Relaxed structures from a DFT study of the reaction N-HfCl2(NH2)* + NH3 → N-HfCl(NH2)2* + HCl (co-reactant's ligand exchange; following N-H* + HfCl4 → N-HfCl3* + HCl and then N-HfCl3* + NH3 → N-HfCl2(NH2)* + HCl; the grafted Hf is bonded to one N and three NH2 of the surface) on β-Si3N4(0001) with 6.0 NH2 and 6.0 NH per nm²

They can include metastable forms and reference structures, such as a clean host or a free molecule. Learned potentials proposed many of the starting structures, and made any amorphous part.

A slab (Cl2H46HfN70Si45), relaxed in r2SCAN+rVV10 with the first 60 atoms held:
164
Lattice="13.1581 0 0 -6.5791 11.3953 0 0 0 22.5" pbc="T T F"
H 10.907 0.976 6
H 6.859 1.361 6
H 1.971 1.461 6
H 4.328 4.775 6
H 0.28 5.159 6
H 8.55 5.26 6
H -2.251 8.573 6
H 6.859 8.958 6
H 1.971 9.058 6
H 4.546 1.866 6.36
H -0.657 2.727 6.36
H 9.268 3.005 6.359
H -2.033 5.664 6.36
H 5.922 6.525 6.36
H 2.69 6.803 6.359
H 4.546 9.463 6.36
H -0.657 10.323 6.36
H -3.89 10.602 6.359
N 8.772 0 7.197
Si 10.487 0.212 7.197
Si 7.731 1.378 7.197
Si 1.52 2.207 7.197
N -0.203 2.392 7.197
N 4.609 2.426 7.197
N 8.752 2.779 7.197
N 2.193 3.798 7.197
Si 3.908 4.011 7.197
Si 1.152 5.177 7.197
Si 8.099 6.006 7.197
N -1.97 6.225 7.197
N 6.376 6.19 7.197
N 2.173 6.577 7.197
N -4.386 7.597 7.197
Si -2.672 7.809 7.197
Si 7.731 8.975 7.197
Si 1.52 9.804 7.197
N -0.203 9.989 7.197
N 4.609 10.023 7.197
N -4.406 10.375 7.197
N 4.386 0 8.649
N 10.985 1.02 8.649
N 1.97 1.372 8.649
N 6.782 1.406 8.649
Si 5.059 1.591 8.649
Si -1.152 2.42 8.649
Si 9.251 3.586 8.649
N -2.193 3.798 8.649
N 4.406 4.818 8.649
N 0.203 5.205 8.649
N 8.549 5.171 8.649
Si -1.52 5.39 8.649
Si 5.427 6.218 8.649
Si 2.672 7.384 8.649
N 4.386 7.597 8.649
N -2.173 8.617 8.649
N 1.97 8.969 8.649
N 6.782 9.003 8.649
Si 5.059 9.188 8.649
Si -1.152 10.017 8.649
Si -3.908 11.183 8.649
N 8.777 0.005 10.114
Si 10.497 0.205 10.102
Si 7.74 1.389 10.095
Si 1.508 2.21 10.107
N -0.219 2.402 10.102
N 4.613 2.415 10.095
N 8.76 2.795 10.102
N 2.191 3.799 10.125
Si 3.91 4.001 10.103
Si 1.154 5.186 10.106
Si 8.085 6.003 10.102
N -1.959 6.218 10.104
N 6.36 6.178 10.096
N 2.184 6.581 10.092
N 8.774 7.591 10.115
Si -2.669 7.803 10.093
Si 7.735 8.975 10.094
Si 1.511 9.811 10.085
N -0.215 9.995 10.099
N 4.616 10.011 10.094
N -4.405 10.383 10.097
N 6.783 1.395 11.544
Si 5.064 1.58 11.55
N -2.202 8.642 11.534
N 6.778 8.948 11.529
N 2.001 8.974 11.515
Si 5.072 9.162 11.541
N 4.376 0.002 11.636
N 11.002 1.013 11.552
N 1.961 1.388 11.57
Si -1.163 2.426 11.569
Si 9.238 3.603 11.573
N 4.412 4.789 11.562
N 0.215 5.226 11.564
N 8.535 5.178 11.557
Si -1.502 5.412 11.581
Si 5.422 6.191 11.561
Si 2.672 7.389 11.551
Si -1.146 10.022 11.582
Si -3.922 11.194 11.557
N -2.199 3.819 11.682
N 4.387 7.578 11.654
N 4.57 2.444 12.949
N 6.423 6.188 12.948
Si 1.529 9.817 12.936
N 4.602 10.053 12.924
N -4.489 10.355 12.938
Si 10.497 0.223 13.009
Si 7.73 1.32 12.983
Si 1.524 2.23 13.024
N -0.171 2.437 12.965
N 8.711 2.723 12.953
Si 3.896 4.023 13.03
Si 1.142 5.181 13.034
Si 8.12 6.007 13.021
N -1.974 6.324 12.971
N 2.156 6.559 12.954
Si -2.701 7.863 12.977
Si 7.693 8.956 12.999
N -0.161 9.978 12.962
N 2.193 3.814 13.147
N 8.761 7.606 13.134
N 2.221 11.381 13.086
H 9.466 2.674 13.639
H -0.501 3.15 13.618
H 2.907 6.515 13.642
H 4.307 1.802 13.691
H -2.345 5.696 13.684
H 6.056 6.825 13.651
H 4.387 9.432 13.694
H -4.727 11.041 13.671
H -3.042 9.694 14.15
N -2.35 8.953 14.345
N 6.781 1.116 14.444
N 10.866 1.098 14.441
N 4.323 4.912 14.443
N 8.714 5.215 14.429
N 6.735 8.905 14.438
N 1.861 1.296 14.451
H 6.016 1.773 14.547
N 0.165 5.081 14.451
N 1.76 9.123 14.508
H 11.82 1.359 14.631
H 8.411 4.274 14.626
H 5.302 5.074 14.627
H 1.625 8.129 14.642
H -0.372 5.896 14.717
H 6.197 9.727 14.669
H 2.801 1.107 14.798
Hf -0.485 10.127 15.042
H 1.268 1.538 15.235
H -2.646 8.49 15.203
H 7.242 8.58 15.25
H 2.421 9.498 15.174
H 10.362 0.831 15.276
H 7.374 1.198 15.272
H 3.832 4.638 15.282
H 0.684 4.76 15.259
H 8.775 5.771 15.269
N -2.082 11.331 15.704
H -2.918 10.889 16.074
H 4.76 0.641 16.387
Cl -0.509 8.026 16.391
Cl 0.998 11.002 16.915

A slab (Cl2H46HfN70Si45), relaxed in r2SCAN+rVV10 with the first 60 atoms held:
164
Lattice="13.1581 0 0 -6.5791 11.3953 0 0 0 22.5" pbc="T T F"
H 10.907 0.976 6
H 6.859 1.361 6
H 1.971 1.461 6
H 4.328 4.775 6
H 0.28 5.159 6
H 8.55 5.26 6
H -2.251 8.573 6
H 6.859 8.958 6
H 1.971 9.058 6
H 4.546 1.866 6.36
H -0.657 2.727 6.36
H 9.268 3.005 6.359
H -2.033 5.664 6.36
H 5.922 6.525 6.36
H 2.69 6.803 6.359
H 4.546 9.463 6.36
H -0.657 10.323 6.36
H -3.89 10.602 6.359
N 8.772 0 7.197
Si 10.487 0.212 7.197
Si 7.731 1.378 7.197
Si 1.52 2.207 7.197
N -0.203 2.392 7.197
N 4.609 2.426 7.197
N 8.752 2.779 7.197
N 2.193 3.798 7.197
Si 3.908 4.011 7.197
Si 1.152 5.177 7.197
Si 8.099 6.006 7.197
N -1.97 6.225 7.197
N 6.376 6.19 7.197
N 2.173 6.577 7.197
N -4.386 7.597 7.197
Si -2.672 7.809 7.197
Si 7.731 8.975 7.197
Si 1.52 9.804 7.197
N -0.203 9.989 7.197
N 4.609 10.023 7.197
N -4.406 10.375 7.197
N 4.386 0 8.649
N 10.985 1.02 8.649
N 1.97 1.372 8.649
N 6.782 1.406 8.649
Si 5.059 1.591 8.649
Si -1.152 2.42 8.649
Si 9.251 3.586 8.649
N -2.193 3.798 8.649
N 4.406 4.818 8.649
N 0.203 5.205 8.649
N 8.549 5.171 8.649
Si -1.52 5.39 8.649
Si 5.427 6.218 8.649
Si 2.672 7.384 8.649
N 4.386 7.597 8.649
N -2.173 8.617 8.649
N 1.97 8.969 8.649
N 6.782 9.003 8.649
Si 5.059 9.188 8.649
Si -1.152 10.017 8.649
Si -3.908 11.183 8.649
N 8.772 0.001 10.116
Si 10.493 0.199 10.102
Si 7.737 1.388 10.093
Si 1.502 2.209 10.102
N -0.223 2.397 10.098
N 4.611 2.416 10.089
N 8.754 2.793 10.099
N 2.191 3.798 10.129
Si 3.91 4.002 10.101
Si 1.156 5.186 10.103
Si 8.09 6.005 10.104
N -1.962 6.213 10.099
N 6.364 6.189 10.095
N 2.188 6.58 10.092
N -4.38 7.595 10.129
Si -2.659 7.804 10.104
Si 7.741 8.982 10.101
Si 1.503 9.808 10.086
N -0.22 9.995 10.105
N 4.623 10.01 10.099
N -4.402 10.389 10.097
N 6.778 1.407 11.538
Si 5.06 1.585 11.543
Si 2.682 7.391 11.547
N 1.991 8.968 11.516
N 4.376 0.006 11.641
N 10.989 0.999 11.555
N 1.945 1.382 11.56
Si -1.175 2.409 11.558
Si 9.227 3.592 11.573
N 4.416 4.798 11.556
N 0.212 5.217 11.558
N 8.529 5.173 11.562
Si -1.508 5.382 11.561
Si 5.426 6.2 11.559
N -2.169 8.618 11.558
N 6.807 9.011 11.56
Si 5.087 9.179 11.555
Si -1.142 10.023 11.602
Si -3.915 11.204 11.552
N 10.949 3.797 11.662
N 4.399 7.591 11.654
N -0.18 2.414 12.944
N 4.536 2.439 12.937
N 6.429 6.209 12.944
N -2.001 6.258 12.947
N 2.171 6.537 12.938
Si 1.52 9.806 12.939
N 4.597 10.055 12.94
N -4.408 10.335 12.944
Si 10.488 0.224 13.024
Si 7.716 1.308 12.982
Si 1.511 2.224 13.013
N 8.706 2.708 12.955
Si 3.89 4.029 13.018
Si 1.138 5.172 13.026
Si 8.123 6.007 13.027
Si -2.678 7.821 12.995
Si 7.731 8.964 13.028
N -0.159 10.029 12.979
N 2.21 11.372 13.105
N 2.186 3.805 13.166
N -4.381 7.602 13.162
H 4.021 1.81 13.555
H 9.467 2.649 13.634
H -0.526 3.076 13.639
H -2.425 5.627 13.629
H 2.923 6.485 13.626
H 6.067 6.857 13.64
H 4.364 9.428 13.701
H -3.789 10.523 13.727
H 5.861 1.781 14.289
N 6.668 1.166 14.39
N 4.331 4.927 14.424
N 0.159 5.09 14.442
N 8.706 5.194 14.428
N 10.843 1.102 14.455
N 2.057 1.424 14.451
H 1.594 8.038 14.53
N -2.108 8.604 14.471
N 6.762 8.906 14.457
N 1.73 9.041 14.484
H 8.405 4.248 14.605
H 5.314 5.097 14.58
H -0.486 5.845 14.619
H 1.66 0.521 14.663
H 11.795 1.332 14.695
H 6.189 9.705 14.683
H -2.858 9.065 14.978
H -1.776 7.887 15.116
Hf -0.387 10.262 15.096
H 7.161 1.418 15.246
H 2.405 9.357 15.168
H 10.287 0.849 15.265
H 2.003 2.022 15.266
H 3.877 4.629 15.276
H 0.667 4.866 15.287
H 8.742 5.739 15.278
H 7.235 8.558 15.279
H 4.078 0.669 15.524
N -2.073 11.191 15.8
Cl 1.411 11.215 16.649
H -2.513 10.881 16.659
Cl -0.426 8.497 16.863

A slab (Cl2H46HfN70Si45), relaxed in r2SCAN+rVV10 with the first 60 atoms held:
164
Lattice="13.1581 0 0 -6.5791 11.3953 0 0 0 22.5" pbc="T T F"
H 10.907 0.976 6
H 6.859 1.361 6
H 1.971 1.461 6
H 4.328 4.775 6
H 0.28 5.159 6
H 8.55 5.26 6
H -2.251 8.573 6
H 6.859 8.958 6
H 1.971 9.058 6
H 4.546 1.866 6.36
H -0.657 2.727 6.36
H 9.268 3.005 6.359
H -2.033 5.664 6.36
H 5.922 6.525 6.36
H 2.69 6.803 6.359
H 4.546 9.463 6.36
H -0.657 10.323 6.36
H -3.89 10.602 6.359
N 8.772 0 7.197
Si 10.487 0.212 7.197
Si 7.731 1.378 7.197
Si 1.52 2.207 7.197
N -0.203 2.392 7.197
N 4.609 2.426 7.197
N 8.752 2.779 7.197
N 2.193 3.798 7.197
Si 3.908 4.011 7.197
Si 1.152 5.177 7.197
Si 8.099 6.006 7.197
N -1.97 6.225 7.197
N 6.376 6.19 7.197
N 2.173 6.577 7.197
N -4.386 7.597 7.197
Si -2.672 7.809 7.197
Si 7.731 8.975 7.197
Si 1.52 9.804 7.197
N -0.203 9.989 7.197
N 4.609 10.023 7.197
N -4.406 10.375 7.197
N 4.386 0 8.649
N 10.985 1.02 8.649
N 1.97 1.372 8.649
N 6.782 1.406 8.649
Si 5.059 1.591 8.649
Si -1.152 2.42 8.649
Si 9.251 3.586 8.649
N -2.193 3.798 8.649
N 4.406 4.818 8.649
N 0.203 5.205 8.649
N 8.549 5.171 8.649
Si -1.52 5.39 8.649
Si 5.427 6.218 8.649
Si 2.672 7.384 8.649
N 4.386 7.597 8.649
N -2.173 8.617 8.649
N 1.97 8.969 8.649
N 6.782 9.003 8.649
Si 5.059 9.188 8.649
Si -1.152 10.017 8.649
Si -3.908 11.183 8.649
N 8.774 0.003 10.111
Si 10.494 0.202 10.099
Si 7.738 1.388 10.094
Si 1.505 2.212 10.1
N -0.22 2.402 10.095
N 4.613 2.412 10.096
N 8.757 2.794 10.1
N 2.191 3.799 10.127
Si 3.911 3.998 10.102
Si 1.155 5.187 10.105
Si 8.086 6.004 10.103
N -1.958 6.216 10.101
N 6.36 6.185 10.096
N 2.185 6.583 10.093
N -4.383 7.593 10.121
Si -2.664 7.803 10.098
Si 7.739 8.979 10.097
Si 1.506 9.808 10.087
N -0.22 9.992 10.109
N 4.62 10.011 10.095
N -4.403 10.387 10.095
N 10.998 1.009 11.547
N 6.784 1.397 11.543
N -2.191 8.626 11.546
N 2 8.975 11.518
N 6.794 8.992 11.546
Si 5.079 9.173 11.547
Si -3.913 11.202 11.547
N 1.956 1.385 11.555
Si 5.066 1.581 11.555
Si -1.169 2.421 11.555
Si 9.234 3.601 11.57
N 4.411 4.791 11.56
N 0.216 5.216 11.563
N 8.53 5.176 11.558
Si -1.502 5.4 11.573
Si 5.419 6.194 11.56
Si 2.674 7.391 11.552
Si -1.143 10.009 11.604
N 4.381 -0.001 11.658
N 10.955 3.81 11.669
N 4.392 7.586 11.656
N -0.172 2.417 12.942
N 6.419 6.191 12.945
N 2.16 6.546 12.948
Si 1.533 9.817 12.942
N 4.606 10.059 12.933
N -4.449 10.332 12.92
Si 10.497 0.229 13.009
Si 7.73 1.321 12.983
Si 1.52 2.22 13.01
N 4.565 2.441 12.953
N 8.711 2.724 12.953
Si 3.9 4.022 13.029
Si 1.142 5.17 13.035
Si 8.114 5.998 13.026
N -1.99 6.297 12.955
Si -2.712 7.842 12.983
Si 7.703 8.955 13.016
N -0.159 9.96 12.99
N 8.752 7.596 13.148
N 2.222 11.384 13.081
N 2.195 3.798 13.172
H 4.138 1.804 13.625
H 9.466 2.677 13.637
H -0.509 3.092 13.628
H 2.905 6.511 13.643
H -2.362 5.666 13.664
H 6.051 6.825 13.651
H 4.343 9.431 13.683
H -3.932 10.611 13.742
N 6.763 1.113 14.425
N 10.86 1.106 14.442
N 4.327 4.926 14.435
N 0.16 5.071 14.448
N 8.698 5.2 14.433
N 2.014 1.373 14.452
H 5.951 1.717 14.479
N -2.238 8.706 14.455
N 6.753 8.904 14.455
N 1.823 9.135 14.505
H 8.391 4.259 14.628
H 5.308 5.077 14.617
H 1.432 0.581 14.698
H 11.811 1.361 14.658
H -0.383 5.886 14.701
H 1.678 8.15 14.681
H 6.166 9.691 14.688
H -3.04 9.116 14.923
H -1.905 8.003 15.126
Hf -0.441 10.14 15.091
H 2.474 9.537 15.164
H 10.331 0.856 15.267
H 7.315 1.255 15.272
H 2.073 1.992 15.252
H 3.839 4.66 15.278
H 0.677 4.77 15.265
H 8.753 5.756 15.274
H 7.214 8.534 15.274
H 3.672 0.072 15.437
N -2.043 11.15 15.863
Cl -0.259 8.034 16.51
H 4.693 0.319 16.691
Cl 1.044 11.068 16.911

A slab (Cl2H46HfN70Si45), relaxed in r2SCAN+rVV10 with the first 60 atoms held:
164
Lattice="13.1581 0 0 -6.5791 11.3953 0 0 0 22.5" pbc="T T F"
H 10.907 0.976 6
H 6.859 1.361 6
H 1.971 1.461 6
H 4.328 4.775 6
H 0.28 5.159 6
H 8.55 5.26 6
H -2.251 8.573 6
H 6.859 8.958 6
H 1.971 9.058 6
H 4.546 1.866 6.36
H -0.657 2.727 6.36
H 9.268 3.005 6.359
H -2.033 5.664 6.36
H 5.922 6.525 6.36
H 2.69 6.803 6.359
H 4.546 9.463 6.36
H -0.657 10.323 6.36
H -3.89 10.602 6.359
N 8.772 0 7.197
Si 10.487 0.212 7.197
Si 7.731 1.378 7.197
Si 1.52 2.207 7.197
N -0.203 2.392 7.197
N 4.609 2.426 7.197
N 8.752 2.779 7.197
N 2.193 3.798 7.197
Si 3.908 4.011 7.197
Si 1.152 5.177 7.197
Si 8.099 6.006 7.197
N -1.97 6.225 7.197
N 6.376 6.19 7.197
N 2.173 6.577 7.197
N -4.386 7.597 7.197
Si -2.672 7.809 7.197
Si 7.731 8.975 7.197
Si 1.52 9.804 7.197
N -0.203 9.989 7.197
N 4.609 10.023 7.197
N -4.406 10.375 7.197
N 4.386 0 8.649
N 10.985 1.02 8.649
N 1.97 1.372 8.649
N 6.782 1.406 8.649
Si 5.059 1.591 8.649
Si -1.152 2.42 8.649
Si 9.251 3.586 8.649
N -2.193 3.798 8.649
N 4.406 4.818 8.649
N 0.203 5.205 8.649
N 8.549 5.171 8.649
Si -1.52 5.39 8.649
Si 5.427 6.218 8.649
Si 2.672 7.384 8.649
N 4.386 7.597 8.649
N -2.173 8.617 8.649
N 1.97 8.969 8.649
N 6.782 9.003 8.649
Si 5.059 9.188 8.649
Si -1.152 10.017 8.649
Si -3.908 11.183 8.649
N 8.777 0.005 10.114
Si 10.497 0.205 10.102
Si 7.739 1.39 10.095
Si 1.508 2.21 10.107
N -0.22 2.402 10.102
N 4.614 2.415 10.095
N 8.76 2.795 10.103
N 2.191 3.799 10.125
Si 3.91 4.001 10.102
Si 1.154 5.186 10.106
Si 8.085 6.003 10.102
N -1.959 6.218 10.104
N 6.36 6.178 10.096
N 2.184 6.581 10.092
N 8.773 7.591 10.115
Si -2.669 7.803 10.093
Si 7.735 8.975 10.094
Si 1.511 9.811 10.085
N -0.215 9.995 10.1
N 4.617 10.011 10.095
N -4.406 10.383 10.097
N 6.783 1.395 11.544
Si 5.063 1.579 11.55
N -2.202 8.642 11.534
N 6.778 8.948 11.529
N 2.001 8.974 11.515
Si 5.072 9.163 11.541
N 4.376 0.002 11.636
N 11.001 1.013 11.552
N 1.961 1.388 11.57
Si -1.163 2.426 11.569
Si 9.238 3.603 11.573
N 4.412 4.789 11.562
N 0.215 5.226 11.564
N 8.535 5.178 11.558
Si -1.502 5.413 11.582
Si 5.422 6.191 11.561
Si 2.672 7.389 11.551
Si -1.146 10.022 11.582
Si -3.922 11.194 11.557
N -2.199 3.819 11.682
N 4.387 7.578 11.654
N 4.569 2.443 12.949
N 6.423 6.187 12.948
Si 1.529 9.817 12.935
N 4.603 10.054 12.924
N -4.488 10.354 12.937
Si 10.497 0.223 13.009
Si 7.73 1.32 12.983
Si 1.523 2.23 13.025
N -0.171 2.436 12.966
N 8.71 2.723 12.954
Si 3.896 4.022 13.03
Si 1.142 5.181 13.034
Si 8.12 6.007 13.021
N -1.974 6.324 12.972
N 2.156 6.559 12.954
Si -2.701 7.864 12.978
Si 7.693 8.956 12.999
N -0.161 9.978 12.962
N 2.193 3.813 13.147
N 8.76 7.606 13.134
N 2.221 11.381 13.085
H 9.464 2.674 13.639
H -0.501 3.149 13.619
H 2.906 6.516 13.643
H 4.306 1.8 13.69
H -2.344 5.696 13.684
H 6.055 6.823 13.653
H 4.391 9.433 13.696
H -4.719 11.042 13.672
H -3.042 9.69 14.16
N -2.348 8.951 14.348
N 6.781 1.115 14.444
N 10.864 1.098 14.442
N 4.323 4.912 14.443
N 8.714 5.215 14.429
N 6.736 8.906 14.439
N 1.859 1.296 14.452
H 6.014 1.769 14.545
N 0.166 5.08 14.451
N 1.761 9.123 14.507
H 11.816 1.363 14.634
H 8.411 4.274 14.627
H 5.301 5.071 14.631
H 1.626 8.129 14.641
H -0.371 5.896 14.718
H 6.199 9.728 14.672
H 2.796 1.123 14.812
Hf -0.482 10.127 15.043
H 1.246 1.513 15.227
H -2.636 8.483 15.205
H 7.243 8.578 15.25
H 2.423 9.497 15.173
H 10.357 0.831 15.276
H 7.373 1.2 15.272
H 3.828 4.638 15.281
H 0.683 4.756 15.259
H 8.777 5.772 15.269
N -2.079 11.329 15.71
H -2.916 10.886 16.077
H 4.763 0.637 16.395
Cl -0.507 8.027 16.394
Cl 1.004 11.003 16.913

A slab (Cl2H49HfN71Si45), relaxed in r2SCAN+rVV10 with the first 60 atoms held:
168
Lattice="13.1581 0 0 -6.5791 11.3953 0 0 0 25" pbc="T T F"
H 10.907 0.976 6
H 6.859 1.361 6
H 1.971 1.461 6
H 4.328 4.775 6
H 0.28 5.159 6
H 8.55 5.26 6
H -2.251 8.573 6
H 6.859 8.958 6
H 1.971 9.058 6
H 4.546 1.866 6.36
H -0.657 2.727 6.36
H 9.268 3.005 6.359
H -2.033 5.664 6.36
H 5.922 6.525 6.36
H 2.69 6.803 6.359
H 4.546 9.463 6.36
H -0.657 10.323 6.36
H -3.89 10.602 6.359
N 8.772 0 7.197
Si 10.487 0.212 7.197
Si 7.731 1.378 7.197
Si 1.52 2.207 7.197
N -0.203 2.392 7.197
N 4.609 2.426 7.197
N 8.752 2.779 7.197
N 2.193 3.798 7.197
Si 3.908 4.011 7.197
Si 1.152 5.177 7.197
Si 8.099 6.006 7.197
N -1.97 6.225 7.197
N 6.376 6.19 7.197
N 2.173 6.577 7.197
N -4.386 7.597 7.197
Si -2.672 7.809 7.197
Si 7.731 8.975 7.197
Si 1.52 9.804 7.197
N -0.203 9.989 7.197
N 4.609 10.023 7.197
N -4.406 10.375 7.197
N 4.386 0 8.649
N 10.985 1.02 8.649
N 1.97 1.372 8.649
N 6.782 1.406 8.649
Si 5.059 1.591 8.649
Si -1.152 2.42 8.649
Si 9.251 3.586 8.649
N -2.193 3.798 8.649
N 4.406 4.818 8.649
N 0.203 5.205 8.649
N 8.549 5.171 8.649
Si -1.52 5.39 8.649
Si 5.427 6.218 8.649
Si 2.672 7.384 8.649
N 4.386 7.597 8.649
N -2.173 8.617 8.649
N 1.97 8.969 8.649
N 6.782 9.003 8.649
Si 5.059 9.188 8.649
Si -1.152 10.017 8.649
Si -3.908 11.183 8.649
N 8.777 0.005 10.114
Si 10.497 0.205 10.102
Si 7.739 1.389 10.096
Si 1.507 2.211 10.106
N -0.22 2.402 10.102
N 4.614 2.415 10.096
N 8.76 2.794 10.103
N 2.191 3.8 10.124
Si 3.91 4.001 10.103
Si 1.154 5.187 10.105
Si 8.086 6.003 10.101
N -1.959 6.217 10.104
N 6.36 6.178 10.096
N 2.184 6.583 10.094
N 8.774 7.591 10.109
Si -2.669 7.802 10.092
Si 7.734 8.974 10.095
Si 1.511 9.811 10.085
N -0.213 9.997 10.098
N 4.616 10.011 10.096
N -4.406 10.384 10.096
N 6.784 1.393 11.545
Si 5.064 1.58 11.55
N -2.198 8.64 11.529
N 6.779 8.948 11.53
N 2 8.976 11.518
Si 5.074 9.163 11.543
N 4.375 0.002 11.636
N 10.999 1.012 11.553
N 1.962 1.392 11.569
Si -1.164 2.426 11.569
Si 9.235 3.603 11.575
N 4.412 4.79 11.562
N 0.215 5.225 11.563
N 8.535 5.177 11.556
Si -1.503 5.411 11.582
Si 5.423 6.193 11.563
Si 2.673 7.39 11.552
Si -1.148 10.021 11.578
Si -3.924 11.197 11.554
N -2.201 3.818 11.684
N 4.387 7.579 11.656
N 4.572 2.445 12.949
N 6.424 6.186 12.949
Si 1.524 9.818 12.938
N 4.61 10.055 12.929
N -4.492 10.361 12.934
Si 10.498 0.222 13.011
Si 7.728 1.321 12.987
Si 1.523 2.233 13.022
N -0.171 2.437 12.965
N 8.702 2.729 12.959
Si 3.898 4.023 13.029
Si 1.142 5.181 13.032
Si 8.123 6.012 13.017
N -1.969 6.323 12.973
N 2.155 6.561 12.956
Si -2.697 7.862 12.974
Si 7.698 8.955 12.999
N -0.167 9.972 12.962
N 2.195 3.815 13.146
N -4.392 7.608 13.108
N 2.22 11.381 13.088
H -0.5 3.15 13.618
H 2.909 6.512 13.641
H 4.315 1.804 13.693
H 9.451 2.69 13.65
H -2.351 5.698 13.683
H 6.065 6.827 13.654
H 4.423 9.439 13.711
H -4.725 11.044 13.671
H -3.003 9.73 14.053
N -2.363 8.965 14.332
N 6.782 1.101 14.45
N 10.865 1.1 14.443
N 4.322 4.914 14.443
N 8.724 5.248 14.438
N 1.858 1.302 14.453
N 0.165 5.076 14.45
N 6.772 8.887 14.457
N 1.743 9.126 14.515
H 11.82 1.358 14.632
H 6.018 1.756 14.57
H 5.301 5.081 14.627
H 1.62 8.128 14.637
H 8.402 4.325 14.684
H -0.383 5.886 14.709
H 6.245 9.71 14.714
H 2.798 1.134 14.808
Hf -0.506 10.105 15.039
H 1.254 1.538 15.229
H 8.791 5.858 15.242
H -2.812 8.554 15.157
H 7.338 8.574 15.24
H 2.412 9.494 15.176
H 10.363 0.828 15.278
H 7.379 1.169 15.275
H 3.83 4.637 15.281
H 0.691 4.769 15.26
N -2.097 11.299 15.726
H -2.976 10.874 16.001
H 4.716 0.581 16.446
Cl -0.497 7.985 16.386
Cl 0.947 10.983 16.944
N -3.858 7.898 17.025
H -2.857 7.75 17.15
H 8.838 7.116 17.477
H -4.084 8.71 17.59

A slab (Cl2H49HfN71Si45), relaxed in r2SCAN+rVV10 with the first 60 atoms held:
168
Lattice="13.1581 0 0 -6.5791 11.3953 0 0 0 25" pbc="T T F"
H 10.907 0.976 6
H 6.859 1.361 6
H 1.971 1.461 6
H 4.328 4.775 6
H 0.28 5.159 6
H 8.55 5.26 6
H -2.251 8.573 6
H 6.859 8.958 6
H 1.971 9.058 6
H 4.546 1.866 6.36
H -0.657 2.727 6.36
H 9.268 3.005 6.359
H -2.033 5.664 6.36
H 5.922 6.525 6.36
H 2.69 6.803 6.359
H 4.546 9.463 6.36
H -0.657 10.323 6.36
H -3.89 10.602 6.359
N 8.772 0 7.197
Si 10.487 0.212 7.197
Si 7.731 1.378 7.197
Si 1.52 2.207 7.197
N -0.203 2.392 7.197
N 4.609 2.426 7.197
N 8.752 2.779 7.197
N 2.193 3.798 7.197
Si 3.908 4.011 7.197
Si 1.152 5.177 7.197
Si 8.099 6.006 7.197
N -1.97 6.225 7.197
N 6.376 6.19 7.197
N 2.173 6.577 7.197
N -4.386 7.597 7.197
Si -2.672 7.809 7.197
Si 7.731 8.975 7.197
Si 1.52 9.804 7.197
N -0.203 9.989 7.197
N 4.609 10.023 7.197
N -4.406 10.375 7.197
N 4.386 0 8.649
N 10.985 1.02 8.649
N 1.97 1.372 8.649
N 6.782 1.406 8.649
Si 5.059 1.591 8.649
Si -1.152 2.42 8.649
Si 9.251 3.586 8.649
N -2.193 3.798 8.649
N 4.406 4.818 8.649
N 0.203 5.205 8.649
N 8.549 5.171 8.649
Si -1.52 5.39 8.649
Si 5.427 6.218 8.649
Si 2.672 7.384 8.649
N 4.386 7.597 8.649
N -2.173 8.617 8.649
N 1.97 8.969 8.649
N 6.782 9.003 8.649
Si 5.059 9.188 8.649
Si -1.152 10.017 8.649
Si -3.908 11.183 8.649
N 8.767 -0.001 10.121
Si 10.486 0.202 10.099
Si 7.736 1.388 10.105
Si 1.512 2.201 10.104
N -0.214 2.377 10.096
N 4.61 2.412 10.1
N 8.765 2.786 10.086
N 2.189 3.794 10.113
Si 3.906 4 10.094
Si 1.163 5.187 10.096
Si 8.083 6.009 10.095
N -1.958 6.222 10.095
N 6.358 6.189 10.094
N 2.18 6.592 10.096
N 8.77 7.596 10.113
Si -2.67 7.806 10.098
Si 7.732 8.981 10.097
Si 1.498 9.803 10.096
N -0.227 9.98 10.129
N 4.61 10.011 10.092
N -4.396 10.38 10.1
Si 9.278 3.612 11.526
N 4.377 4.823 11.538
N 0.225 5.226 11.547
N 8.532 5.167 11.538
Si 5.405 6.204 11.549
N 1.977 8.986 11.546
N 6.773 8.982 11.537
Si 5.062 9.181 11.546
N 10.981 1 11.557
N 1.98 1.376 11.561
N 6.796 1.42 11.57
Si 5.07 1.578 11.557
Si -1.157 2.396 11.557
N -2.166 3.804 11.628
Si -1.488 5.393 11.551
Si 2.659 7.401 11.559
N -2.21 8.616 11.564
Si -1.143 9.988 11.648
Si -3.895 11.183 11.56
N -2.178 11.385 11.645
N 4.377 7.595 11.661
N 4.565 2.46 12.932
N 8.814 2.744 12.901
N 6.397 6.17 12.941
N -1.998 6.26 12.935
N 4.556 10.062 12.929
N -4.42 10.317 12.947
Si 10.446 0.231 13.019
Si 7.75 1.423 13.016
Si 1.541 2.219 13.01
N -0.16 2.387 12.951
Si 3.899 4.024 13
Si 1.138 5.155 13.015
Si 8.096 5.978 13.002
N 2.164 6.538 12.966
Si -2.739 7.785 12.969
Si 7.703 8.958 12.999
Si 1.474 9.839 12.969
N 8.733 0.014 13.143
N 2.201 3.803 13.114
N 8.72 7.576 13.1
N -0.211 9.893 13.082
H 9.566 2.686 13.586
H -0.49 3.095 13.61
H 2.964 6.404 13.589
H 6.064 6.843 13.629
H -2.323 5.626 13.661
H 4.33 9.43 13.686
H -4.536 10.985 13.719
H 5.063 2.146 13.759
H 1.895 7.988 14.329
H -2.425 11.279 14.314
N 10.837 1.106 14.446
N 4.32 4.896 14.429
N 0.139 4.992 14.408
N 8.687 5.196 14.418
N 6.742 8.919 14.435
N 1.918 1.338 14.464
N 6.859 1.705 14.483
N -2.336 8.535 14.515
N 1.793 8.992 14.472
H 11.79 1.365 14.641
H 8.51 4.215 14.562
H 5.287 5.128 14.596
H 6.166 9.725 14.632
H 6.827 2.693 14.709
H -3.053 9.226 14.72
H -0.327 5.83 14.75
H 2.736 1.639 14.975
H 5.354 0.709 15.059
H 1.145 1.222 15.105
H 2.459 9.354 15.142
N -1.826 11.278 15.135
H 0.64 4.572 15.182
H -2.465 7.827 15.237
H 10.311 0.873 15.277
H 7.252 1.201 15.282
H 3.847 4.609 15.274
H 8.626 5.72 15.28
H 7.256 8.648 15.264
Hf -0.392 9.43 15.27
H 0.897 7.06 15.959
N 0.018 7.553 16.026
H -2.384 11.308 15.981
Cl 1.011 10.958 16.663
H -0.477 7.223 16.846
Cl -1.954 9.325 17.354
